Relaxed structures from a DFT study of an O vacancy near the interface of amorphous Al2O3 on amorphous InGaZn4O7

They can include metastable forms and reference structures, such as a clean host or a free molecule. Learned potentials proposed many of the starting structures, and made any amorphous part.

A periodic cell (Al52Ga11In11O154Zn44, charge +2), relaxed in r2SCAN:
272
Lattice="11 0 0 0 11 0 0 0 25.5228" pbc="T T T"
O 2.162 0.301 0.019
Zn 3.559 4.396 0.037
Al 3.606 1.327 0.051
Zn 0.54 1.321 0.188
O 5.562 3.964 0.155
Al 10.624 4.581 0.326
Zn 2.244 6.931 0.334
O 8.509 7.625 0.295
Zn 10.5 7.889 0.354
Zn 5.07 8.619 0.379
Ga 6.644 0.471 0.512
In 7.319 5.671 0.495
O 6.983 9.688 0.607
O 3.196 8.812 0.781
Zn 8.607 2.314 1.391
O 2.945 5.581 1.444
O 6.007 7.129 1.454
O 3.965 1.845 1.71
O 10.417 1.595 1.84
O 7.736 4.055 2.014
O 6.888 1.373 2.116
O 10.747 4.528 2.146
O 0.851 7.603 2.057
In 7.72 8.426 2.155
In 5.668 3.158 2.302
Zn 4.417 6.486 2.389
Zn 1.315 5.719 2.594
Zn 2.358 8.894 2.603
Zn 10.73 10.959 2.844
O 9.498 9.466 2.943
Ga 3.062 0.919 3.061
O 1.674 10.661 3.069
Zn 0.358 2.787 3.152
O 4.78 4.812 3.311
O 8.688 6.859 3.341
Zn 10.529 7.85 3.471
In 8.985 4.705 3.597
O 3.759 7.879 3.616
O 6.948 9.551 3.708
Zn 6.356 0.574 3.834
O 2.159 2.408 3.794
O 4.427 10.933 3.806
O 5.471 2.434 4.412
Zn 5.199 8.967 4.437
O 1.864 5.443 4.475
O 10.239 3.342 4.702
In 3.357 3.835 4.695
Ga 8.671 10.008 4.654
Zn 5.668 5.702 4.804
O 0.899 8.342 4.821
O 10.313 0.13 4.851
O 7.488 4.919 5.074
Zn 2.594 7.259 5.081
Ga 8.133 6.923 5.228
Zn 1.064 10.317 5.283
O 7.692 0.426 5.386
O 9.883 6.195 5.542
O 6.331 7.348 5.47
Zn 4.399 0.608 5.659
Zn 9.483 1.565 5.937
In 0.353 4.781 5.875
O 8.882 8.588 5.883
In 6.492 3.239 6.148
O 4.638 4.62 6.09
O 2.541 0.29 6.156
O 5.054 9.747 6.238
In 10.796 7.929 6.592
O 1.872 3.6 6.696
O 3.306 7.694 6.813
Zn 6.679 10.757 6.931
Zn 1.603 1.652 7.047
O 5.498 1.446 7.073
O 8.262 2.511 7.133
Zn 5.514 8.118 7.219
Zn 3.035 9.619 7.305
O 0.845 9.533 7.364
O 10.779 1.53 7.59
O 0.61 6.201 7.585
Zn 4.682 5.108 7.949
O 6.237 3.998 8.21
Zn 2.399 6.859 8.261
O 6.782 9.557 8.442
Zn 9.751 2.922 8.515
O 5.648 6.725 8.536
Zn 4.289 1.226 8.568
Ga 2.029 3.86 8.56
Zn 0.157 10.853 8.594
Zn 7.025 2.301 8.723
O 2.635 2.151 8.901
O 3.893 10.342 8.916
O 3.157 5.163 9.145
Zn 7.185 5.515 9.05
Zn 10.431 5.699 9.136
O 8.857 4.603 9.262
O 0.46 3.972 9.492
In 8.246 8.832 9.72
O 9.628 10.333 9.719
O 2.422 7.755 9.909
O 5.761 1.404 9.954
O 8.607 2.152 10.056
Zn 5.665 10.314 10.064
O 1.232 0.031 10.243
O 10.444 7.239 10.275
O 7.553 7.052 10.435
Zn 5.471 7.312 10.365
In 2.884 9.655 10.679
Ga 8.65 0.53 10.875
In 2.204 1.75 10.994
Ga 8.467 3.739 11.11
Ga 1.099 7.337 11.088
Zn 3.477 5.166 11.226
O 4.831 8.9 11.239
O 7.353 10.262 11.204
O 6.64 4.012 11.257
Ga 5.463 2.549 11.364
O 3.758 3.244 11.513
Zn 0.495 4.398 11.473
Zn 10.892 10.149 11.459
O 3.551 0.351 11.785
O 9.667 4.963 11.828
Zn 9.021 6.923 11.788
O 4.951 6.195 11.93
O 1.718 5.824 12.048
O 1.22 8.892 12.057
O 0.77 2.659 12.209
O 9.783 0.482 12.285
O 9.404 8.682 12.595
O 8.442 2.677 12.836
Zn 6.466 5.349 12.766
Zn 4.745 7.889 12.988
O 5.701 1.638 13.06
Zn 7.779 9.614 13.051
Ga 10.191 2.073 13.215
Al 4.189 0.55 13.389
O 8.016 6.257 13.587
Zn 0.003 8.612 13.683
Zn 9.671 5.311 13.822
O 3.013 7.556 13.86
Zn 4.314 3.314 14.031
Al 2.008 6.098 14.036
Ga 7.117 2.455 14.101
O 6.37 8.35 14.079
Zn 1.627 2.643 14.18
O 2.703 4.436 14.209
O 0.205 6.689 14.198
O 3.269 1.677 14.27
O 6.177 4.101 14.299
O 4.245 9.991 14.301
O 10.46 3.716 14.392
O 0.226 1.265 14.453
O 7.199 10.677 14.572
O 1.232 9.636 14.829
Al 2.858 8.943 14.929
Al 7.574 7.327 14.967
Al 5.793 9.777 15.246
Al 0.354 10.993 15.573
O 7.803 1.912 15.736
O 9.073 7.81 15.816
O 9.692 10.413 15.932
Al 8.121 0.202 15.962
Al 5.876 4.79 16.047
O 4.322 5.707 15.982
O 1.794 6.024 15.96
Al 0.151 6.733 16.038
O 4.586 3.265 16.131
Al 10.739 3.76 16.113
Al 2.945 4.447 16.129
O 1.479 3.249 16.241
O 6.794 6.387 16.202
O 5.322 0.165 16.531
O 10.091 5.41 16.561
O 3.184 8.433 16.576
O 6.413 8.918 16.677
O 7.379 4.159 16.965
Al 9.713 8.968 16.968
O 0.874 0.521 17.087
Al 4.817 1.793 17.077
O 0.321 8.207 17.061
O 9.829 2.853 17.246
Al 3.497 6.505 17.391
Al 1.592 1.991 17.527
Al 7.933 2.528 17.527
Al 8.543 5.359 17.532
O 7.725 0.059 17.71
Al 6.412 7.465 17.777
Al 1.915 8.665 17.816
O 3.267 1.532 17.91
O 3.042 4.739 17.907
Al 6.075 10.261 17.963
O 6.138 2.337 18.188
O 5.013 6.555 18.411
O 7.772 6.6 18.543
O 2.403 7.203 18.611
O 9.442 9.436 18.664
O 2.211 10.037 18.841
O 1.071 2.94 18.917
O 5.954 8.825 19.049
O 8.752 1.914 19.114
Al 10.174 3.067 19.107
O 9.165 4.58 19.086
Al 8.921 0.151 19.245
Al 3.311 0.356 19.241
O 5.07 0.13 19.314
Al 2.482 4.186 19.457
Al 5.712 3.092 19.709
O 6.431 4.688 20.044
O 3.904 3.095 20.071
O 1.112 5.284 20.066
Al 8.164 5.622 20.134
Al 5.169 5.931 20.057
O 0.698 8.408 20.142
Al 9.971 8.515 20.064
O 10.655 0.241 20.264
Al 1.99 6.96 20.317
Al 1.171 10.138 20.411
O 9.296 7.006 20.463
Al 5.003 8.653 20.54
O 3.547 5.577 20.619
O 7.737 10.795 20.564
Al 6.081 0.337 20.847
O 2.429 0.435 20.79
O 10.508 3.009 20.953
O 3.276 8.343 20.966
O 5.858 2.055 21.138
O 5.832 7.17 21.162
Al 0.557 4.338 21.417
Al 10.726 1.407 21.679
O 9.502 9.178 21.669
O 5.28 9.975 21.659
Al 4.186 2.606 21.812
O 2.17 3.736 22.047
O 8.368 5.519 22.004
O 1.801 6.633 22.131
Al 9.01 7.269 22.193
Al 8.367 10.456 22.247
O 0.939 10.055 22.357
O 9.227 1.083 22.549
Al 3.259 5.332 22.485
Al 2.33 0.306 22.583
Al 2.937 8.069 22.735
O 3.935 1.139 22.789
O 4.66 4.054 22.775
O 6.816 0.303 23.011
O 1.046 1.6 22.965
O 10.78 4.788 22.967
Al 5.932 7.226 23.034
O 7.621 7.882 23.043
O 4.175 6.831 23.137
Al 8.95 4.538 23.302
O 10.406 7.476 23.299
O 7.531 3.344 23.366
Al 10.589 9.303 23.358
Al 5.052 10.559 23.386
O 3.24 9.836 23.499
Al 7.885 1.632 23.551
Al 0.798 6.337 23.647
Al 1.634 3.255 23.786
Al 5.998 4.165 23.903
O 8.925 9.894 23.933
O 2.269 5.085 24.087
O 6.459 5.838 24.09
O 5.744 8.843 24.104
O 1.91 7.855 24.225
Al 7.678 8.822 24.59
O 3.018 2.734 24.785
Al 2.103 9.556 25.012
O 5.042 0.394 25.1
O 0.383 3.163 25.133
O 9.019 4.719 25.092
O 0.274 9.537 25.078
O 8.004 1.461 25.279
O 0.318 6.129 25.422

A periodic cell (Al52Ga11In11O154Zn44, charge +2), relaxed in r2SCAN:
272
Lattice="11 0 0 0 11 0 0 0 25.5228" pbc="T T T"
O 2.156 0.289 0.023
Al 3.601 1.316 0.05
Zn 3.548 4.383 0.037
O 5.545 3.948 0.148
Zn 0.542 1.322 0.189
Al 10.618 4.577 0.309
Zn 2.262 6.917 0.314
O 8.515 7.607 0.319
Zn 10.512 7.885 0.356
Zn 5.088 8.617 0.393
Ga 6.641 0.449 0.512
In 7.301 5.649 0.475
O 6.982 9.664 0.622
O 3.209 8.801 0.769
Zn 8.596 2.297 1.382
O 2.934 5.574 1.444
O 6.021 7.104 1.481
O 3.947 1.835 1.71
O 10.413 1.606 1.842
O 7.704 4.041 1.98
O 6.876 1.366 2.11
O 10.728 4.53 2.124
O 0.86 7.621 2.052
In 7.737 8.387 2.179
In 5.634 3.141 2.315
Zn 4.408 6.468 2.399
Zn 1.29 5.729 2.58
Zn 2.385 8.9 2.585
Zn 10.736 10.974 2.845
O 9.491 9.482 2.927
Ga 3.048 0.914 3.07
O 1.667 10.643 3.078
Zn 0.351 2.814 3.152
O 4.74 4.792 3.326
O 8.806 6.838 3.469
Zn 10.562 7.91 3.472
In 8.936 4.674 3.555
O 3.747 7.865 3.624
O 6.943 9.521 3.705
Zn 6.343 0.55 3.816
O 2.143 2.408 3.79
O 4.415 10.907 3.785
O 5.44 2.395 4.413
Zn 5.188 8.96 4.437
O 1.795 5.466 4.479
Ga 8.668 10.017 4.643
O 10.236 3.415 4.692
In 3.294 3.855 4.725
O 10.315 0.147 4.842
Zn 5.659 5.686 4.807
O 0.848 8.3 4.889
O 7.449 4.853 5.015
Zn 2.568 7.264 5.096
Ga 8.146 6.927 5.322
Zn 1.039 10.299 5.322
O 7.682 0.436 5.357
O 6.34 7.321 5.488
Zn 4.407 0.629 5.635
In 0.293 4.837 5.91
O 8.894 8.633 5.874
Zn 9.479 1.545 5.952
O 2.545 0.294 6.141
In 6.494 3.217 6.128
O 4.62 4.61 6.093
O 9.671 6.158 6.078
O 5.07 9.763 6.224
O 1.843 3.613 6.671
In 10.768 7.933 6.697
O 3.343 7.724 6.797
Zn 6.688 10.765 6.92
Zn 1.612 1.664 7.033
O 5.505 1.448 7.072
O 8.268 2.494 7.13
Zn 5.519 8.126 7.214
Zn 3.064 9.642 7.293
O 0.846 9.553 7.374
O 10.788 1.538 7.584
O 0.74 6.201 7.605
Zn 4.709 5.094 7.953
O 6.274 4.006 8.183
Zn 2.492 6.872 8.266
O 6.789 9.566 8.434
Zn 9.756 2.93 8.509
Ga 2.033 3.886 8.534
O 5.659 6.727 8.529
Zn 4.293 1.24 8.563
Zn 0.169 10.879 8.605
Zn 7.033 2.306 8.72
O 2.641 2.17 8.882
O 3.901 10.355 8.914
Zn 7.221 5.536 9.007
Zn 10.457 5.701 9.088
O 3.189 5.151 9.151
O 8.876 4.609 9.262
O 0.471 3.972 9.481
In 8.252 8.845 9.715
O 9.637 10.342 9.717
O 5.767 1.413 9.948
O 2.459 7.757 9.917
O 8.615 2.158 10.052
Zn 5.673 10.323 10.058
O 1.245 0.043 10.245
O 10.463 7.239 10.239
O 7.569 7.058 10.419
Zn 5.488 7.311 10.362
In 2.897 9.662 10.68
Ga 8.658 0.539 10.875
In 2.217 1.765 10.981
Ga 8.476 3.751 11.098
Ga 1.112 7.337 11.067
Zn 3.487 5.167 11.223
O 4.848 8.905 11.233
O 7.36 10.271 11.2
O 6.648 4.013 11.254
Ga 5.475 2.55 11.364
O 3.77 3.247 11.522
Zn 0.5 4.402 11.457
Zn 10.901 10.156 11.456
O 3.56 0.36 11.779
O 9.677 4.971 11.823
Zn 9.039 6.921 11.764
O 4.962 6.198 11.926
O 1.724 5.827 12.039
O 1.224 8.889 12.042
O 0.778 2.665 12.201
O 9.791 0.484 12.284
O 9.41 8.678 12.578
O 8.45 2.682 12.829
Zn 6.476 5.351 12.76
Zn 4.749 7.891 12.979
Zn 7.783 9.607 13.043
O 5.711 1.636 13.058
Ga 10.199 2.079 13.208
Al 4.196 0.552 13.384
O 8.021 6.259 13.58
Zn 0.009 8.608 13.668
Zn 9.675 5.314 13.816
O 3.017 7.557 13.853
Zn 4.318 3.317 14.017
Al 2.012 6.098 14.028
Ga 7.125 2.458 14.094
O 6.372 8.347 14.074
Zn 1.634 2.643 14.171
O 2.707 4.437 14.203
O 0.21 6.69 14.194
O 3.278 1.678 14.269
O 6.181 4.101 14.292
O 4.248 9.99 14.292
O 0.232 1.269 14.449
O 10.465 3.719 14.386
O 7.205 10.669 14.567
O 1.234 9.636 14.817
Al 2.861 8.944 14.921
Al 7.577 7.323 14.961
Al 5.795 9.773 15.238
Al 0.358 10.993 15.563
O 7.805 1.908 15.731
O 9.071 7.812 15.812
O 9.696 10.414 15.928
Al 8.123 0.198 15.955
Al 5.879 4.787 16.041
O 4.326 5.707 15.978
O 1.8 6.024 15.955
Al 0.157 6.731 16.033
O 4.589 3.265 16.125
Al 10.743 3.76 16.106
Al 2.95 4.445 16.122
O 1.482 3.249 16.235
O 6.801 6.382 16.199
O 5.324 0.162 16.523
O 10.095 5.41 16.557
O 3.185 8.434 16.569
O 6.404 8.911 16.672
O 7.381 4.154 16.959
Al 9.716 8.967 16.962
O 0.88 0.517 17.078
Al 4.819 1.79 17.067
O 0.323 8.207 17.053
O 9.833 2.85 17.238
Al 3.497 6.501 17.385
Al 1.595 1.989 17.518
Al 7.935 2.525 17.519
Al 8.542 5.358 17.523
O 7.726 0.048 17.704
Al 6.412 7.46 17.773
Al 1.916 8.663 17.806
O 3.269 1.528 17.903
O 3.044 4.735 17.902
Al 6.074 10.254 17.955
O 6.14 2.329 18.181
O 5.011 6.555 18.409
O 7.771 6.594 18.54
O 2.401 7.201 18.604
O 9.443 9.429 18.66
O 2.207 10.032 18.837
O 1.071 2.935 18.911
O 5.96 8.822 19.047
O 8.754 1.907 19.104
Al 10.174 3.062 19.098
O 9.164 4.574 19.078
Al 8.919 0.144 19.238
Al 3.309 0.351 19.233
O 5.067 0.121 19.308
Al 2.481 4.181 19.449
Al 5.71 3.084 19.701
O 6.428 4.681 20.037
O 3.902 3.088 20.064
O 1.11 5.279 20.058
Al 8.162 5.614 20.126
Al 5.168 5.925 20.052
O 0.695 8.401 20.14
Al 9.968 8.507 20.062
O 10.652 0.233 20.261
Al 1.987 6.955 20.309
Al 1.169 10.132 20.405
O 9.295 6.997 20.462
Al 5.004 8.646 20.534
O 3.546 5.57 20.613
O 7.736 10.791 20.561
Al 6.079 0.327 20.838
O 2.429 0.428 20.784
O 10.504 3.002 20.946
O 3.276 8.337 20.959
O 5.856 2.046 21.13
O 5.833 7.163 21.159
Al 0.553 4.333 21.408
Al 10.723 1.4 21.673
O 9.493 9.168 21.668
O 5.282 9.966 21.656
Al 4.185 2.594 21.802
O 2.164 3.731 22.041
O 8.361 5.506 21.995
O 1.799 6.626 22.124
Al 9.007 7.257 22.191
Al 8.364 10.45 22.245
O 0.938 10.045 22.352
O 9.226 1.075 22.549
Al 3.255 5.324 22.477
Al 2.329 0.298 22.576
Al 2.935 8.063 22.727
O 3.934 1.131 22.785
O 4.652 4.042 22.765
O 6.813 0.294 23.01
O 1.045 1.591 22.957
O 10.775 4.783 22.958
Al 5.928 7.217 23.031
O 4.171 6.824 23.131
O 7.625 7.855 23.06
Al 8.944 4.526 23.29
O 10.405 7.468 23.295
O 7.523 3.332 23.364
Al 10.586 9.294 23.354
Al 5.051 10.55 23.382
Al 7.881 1.621 23.549
O 3.239 9.829 23.493
Al 0.796 6.331 23.64
Al 1.631 3.245 23.776
Al 5.985 4.147 23.897
O 8.92 9.882 23.933
O 2.267 5.077 24.083
O 6.441 5.821 24.084
O 5.746 8.833 24.107
O 1.91 7.849 24.218
Al 7.679 8.807 24.599
O 3.009 2.72 24.782
Al 2.104 9.547 25.005
O 5.038 0.381 25.1
O 0.376 3.156 25.12
O 9.014 4.716 25.076
O 0.274 9.528 25.071
O 8.001 1.439 25.276
O 0.321 6.125 25.417

A periodic cell (Al52Ga11In11O154Zn44), relaxed in r2SCAN:
272
Lattice="11 0 0 0 11 0 0 0 25.5228" pbc="T T T"
Al 3.593 1.326 0.024
Zn 3.538 4.386 0.073
Zn 0.53 1.324 0.226
O 5.534 3.956 0.164
Al 10.618 4.582 0.335
Zn 2.237 6.917 0.315
O 8.5 7.629 0.267
Zn 5.014 8.581 0.329
Ga 6.625 0.465 0.499
Zn 10.492 7.9 0.516
In 7.327 5.7 0.575
O 6.981 9.693 0.554
O 3.145 8.802 0.76
Zn 8.593 2.277 1.398
O 2.909 5.585 1.448
O 5.897 7.144 1.379
O 3.94 1.831 1.684
O 10.392 1.54 1.842
O 7.728 3.997 2.004
O 6.863 1.353 2.096
O 10.746 4.483 2.138
In 7.665 8.441 2.115
O 0.762 7.594 2.172
In 5.656 3.15 2.295
Zn 4.376 6.495 2.423
Zn 1.278 5.711 2.613
Zn 2.308 8.878 2.596
Zn 10.73 10.864 2.832
O 9.506 9.352 2.905
O 1.661 10.665 2.913
Ga 3.029 0.913 3.045
O 8.224 6.699 3.124
Zn 0.319 2.73 3.173
O 4.747 4.799 3.296
In 8.973 4.677 3.589
O 3.683 7.894 3.623
O 6.89 9.618 3.622
Zn 10.518 7.781 3.728
Zn 6.311 0.611 3.849
O 2.144 2.406 3.771
O 4.388 10.953 3.811
O 5.523 2.463 4.376
Zn 5.174 8.967 4.405
O 1.909 5.45 4.461
Ga 8.611 10.007 4.562
O 10.211 3.267 4.726
In 3.329 3.82 4.714
O 10.275 0.096 4.817
Zn 5.636 5.641 4.803
O 9.973 6.147 4.902
Ga 8.015 6.886 5.029
Zn 2.515 7.308 5.127
O 0.819 8.336 5.093
O 7.497 4.931 5.152
O 7.68 0.416 5.367
O 6.214 7.347 5.368
Zn 0.935 10.274 5.476
O 8.863 8.471 5.573
Zn 4.338 0.547 5.681
In 0.337 4.828 5.79
Zn 9.461 1.564 5.911
O 2.485 0.286 6.136
O 4.625 4.577 6.113
In 6.473 3.219 6.178
O 5.069 9.739 6.216
O 1.838 3.596 6.661
O 3.293 7.703 6.848
In 10.562 8.037 6.923
Zn 6.657 10.783 6.934
O 5.438 1.454 7.025
Zn 1.581 1.651 7.052
O 8.233 2.471 7.142
Zn 5.385 8.071 7.144
Zn 2.946 9.625 7.385
O 0.539 6.152 7.488
O 0.872 9.607 7.482
O 10.754 1.514 7.588
Zn 4.708 5.126 7.972
O 6.263 4.021 8.23
Zn 2.326 6.841 8.25
Zn 9.751 2.901 8.517
Ga 2.027 3.856 8.525
O 5.683 6.755 8.494
O 6.875 9.681 8.476
Zn 4.3 1.206 8.578
Zn 0.098 10.899 8.698
Zn 7.058 2.328 8.771
O 2.636 2.149 8.886
In 8.588 8.545 8.911
O 3.934 10.328 8.908
Zn 7.252 5.562 9.001
O 3.148 5.165 9.12
Zn 10.438 5.688 9.127
O 8.876 4.568 9.25
O 0.487 3.963 9.5
O 9.589 10.227 9.791
O 5.75 1.434 9.923
O 2.467 7.761 9.888
O 8.645 2.109 10.071
Zn 5.838 10.274 10.088
O 1.251 0.029 10.283
O 7.66 7.161 10.29
Zn 5.656 7.4 10.342
O 10.596 7.116 10.382
In 2.935 9.676 10.668
Ga 8.636 0.443 10.88
In 2.211 1.76 10.99
Ga 8.498 3.7 11.108
Ga 1.23 7.313 11.146
Zn 3.567 5.168 11.187
O 4.859 8.903 11.238
O 6.673 3.965 11.29
Ga 5.482 2.513 11.373
Zn 10.865 10.045 11.437
O 3.787 3.248 11.527
Zn 0.514 4.433 11.463
O 7.191 10.558 11.466
Zn 9.033 7.042 11.687
O 3.57 0.377 11.8
O 9.672 4.948 11.807
O 5.041 6.21 11.876
O 1.822 5.791 12.094
O 1.29 8.888 12.084
O 9.866 0.491 12.239
O 0.814 2.693 12.229
Zn 6.521 5.339 12.748
O 9.447 8.7 12.667
O 8.48 2.676 12.876
Zn 4.784 7.882 12.952
Zn 7.793 9.633 13.033
O 5.676 1.689 13.125
Ga 10.227 2.054 13.181
Al 4.188 0.559 13.408
O 8.048 6.28 13.564
Zn 0.057 8.615 13.697
Zn 9.71 5.34 13.756
O 3.073 7.55 13.883
Zn 4.342 3.289 14.012
Al 2.07 6.088 14.041
Ga 7.147 2.462 14.114
O 6.377 8.344 14.096
Zn 1.637 2.672 14.173
O 0.273 6.69 14.224
O 3.256 1.663 14.312
O 6.215 4.117 14.314
O 2.756 4.433 14.251
O 4.266 10.001 14.314
O 10.512 3.767 14.384
O 0.216 1.31 14.498
O 7.227 10.661 14.618
O 1.272 9.655 14.848
Al 7.603 7.328 14.948
Al 2.895 8.949 14.932
Al 5.814 9.768 15.245
Al 0.383 0.012 15.579
O 7.812 1.912 15.765
O 9.07 7.829 15.833
Al 8.146 0.204 15.981
Al 5.912 4.793 16.038
O 4.366 5.706 16.009
O 1.862 6.037 16.002
O 9.726 10.432 15.961
O 4.611 3.26 16.137
Al 10.758 3.775 16.102
Al 2.998 4.426 16.146
Al 0.212 6.722 16.053
O 6.854 6.383 16.213
O 1.499 3.267 16.261
O 5.324 0.166 16.549
O 10.124 5.429 16.587
O 3.204 8.441 16.586
O 6.371 8.906 16.697
O 7.395 4.164 16.975
Al 9.739 8.971 16.966
O 0.906 0.524 17.1
Al 4.833 1.79 17.084
O 0.344 8.209 17.063
O 9.854 2.866 17.242
Al 3.49 6.504 17.383
Al 1.609 2.003 17.531
Al 7.954 2.546 17.529
Al 8.542 5.393 17.512
O 7.732 0.026 17.723
Al 6.411 7.466 17.784
Al 1.935 8.674 17.816
O 3.282 1.542 17.929
O 3.075 4.726 17.93
Al 6.072 10.254 17.968
O 6.155 2.335 18.199
O 5.005 6.575 18.424
O 7.765 6.604 18.564
O 2.401 7.205 18.614
O 9.468 9.429 18.667
O 1.085 2.938 18.931
O 2.219 10.036 18.857
O 8.775 1.906 19.098
Al 10.187 3.078 19.096
O 9.158 4.579 19.074
O 5.973 8.83 19.073
Al 8.925 0.142 19.238
O 5.073 0.135 19.325
Al 3.314 0.361 19.256
Al 2.489 4.184 19.475
Al 5.713 3.086 19.713
O 6.424 4.684 20.043
O 3.908 3.084 20.096
O 1.106 5.288 20.06
Al 8.164 5.615 20.13
Al 5.163 5.926 20.057
Al 9.981 8.502 20.064
O 0.707 8.409 20.162
O 10.66 0.244 20.272
Al 1.99 6.957 20.319
Al 1.169 10.14 20.427
O 9.322 6.984 20.458
Al 5.008 8.643 20.546
O 3.543 5.566 20.625
O 7.743 10.801 20.56
O 2.429 0.422 20.808
Al 6.089 0.332 20.856
O 10.502 3.025 20.945
O 3.281 8.327 20.968
O 5.874 2.055 21.146
O 5.824 7.156 21.171
Al 0.54 4.359 21.421
Al 10.72 1.424 21.674
O 9.489 9.169 21.653
O 5.274 9.973 21.653
Al 4.214 2.601 21.83
O 8.349 5.524 22
O 2.15 3.759 22.052
O 1.794 6.622 22.13
Al 9.003 7.274 22.18
Al 8.378 10.46 22.239
O 0.921 10.059 22.386
O 9.218 1.098 22.539
Al 3.244 5.324 22.496
Al 2.317 0.31 22.605
Al 2.936 8.059 22.734
O 3.932 1.136 22.792
O 4.661 4.056 22.79
O 1.038 1.618 22.945
O 6.812 0.302 22.992
O 10.756 4.797 22.972
Al 5.931 7.212 23.044
O 7.613 7.888 23.026
O 4.17 6.817 23.147
Al 8.919 4.566 23.325
O 10.396 7.47 23.279
O 7.516 3.354 23.374
Al 10.584 9.282 23.391
Al 5.044 10.542 23.38
Al 7.872 1.639 23.541
O 3.237 9.82 23.483
Al 0.777 6.346 23.657
Al 1.617 3.261 23.787
Al 5.991 4.18 23.939
O 8.927 9.897 23.917
O 2.248 5.092 24.099
O 6.476 5.844 24.12
O 5.726 8.838 24.077
O 1.891 7.854 24.206
Al 7.683 8.816 24.578
O 3.012 2.745 24.77
Al 2.074 9.55 24.997
O 5.025 0.385 25.081
O 0.371 3.162 25.131
O 9.009 4.736 25.108
O 0.253 9.503 25.113
O 7.989 1.454 25.263
O 2.139 0.315 25.435
O 0.304 6.147 25.441
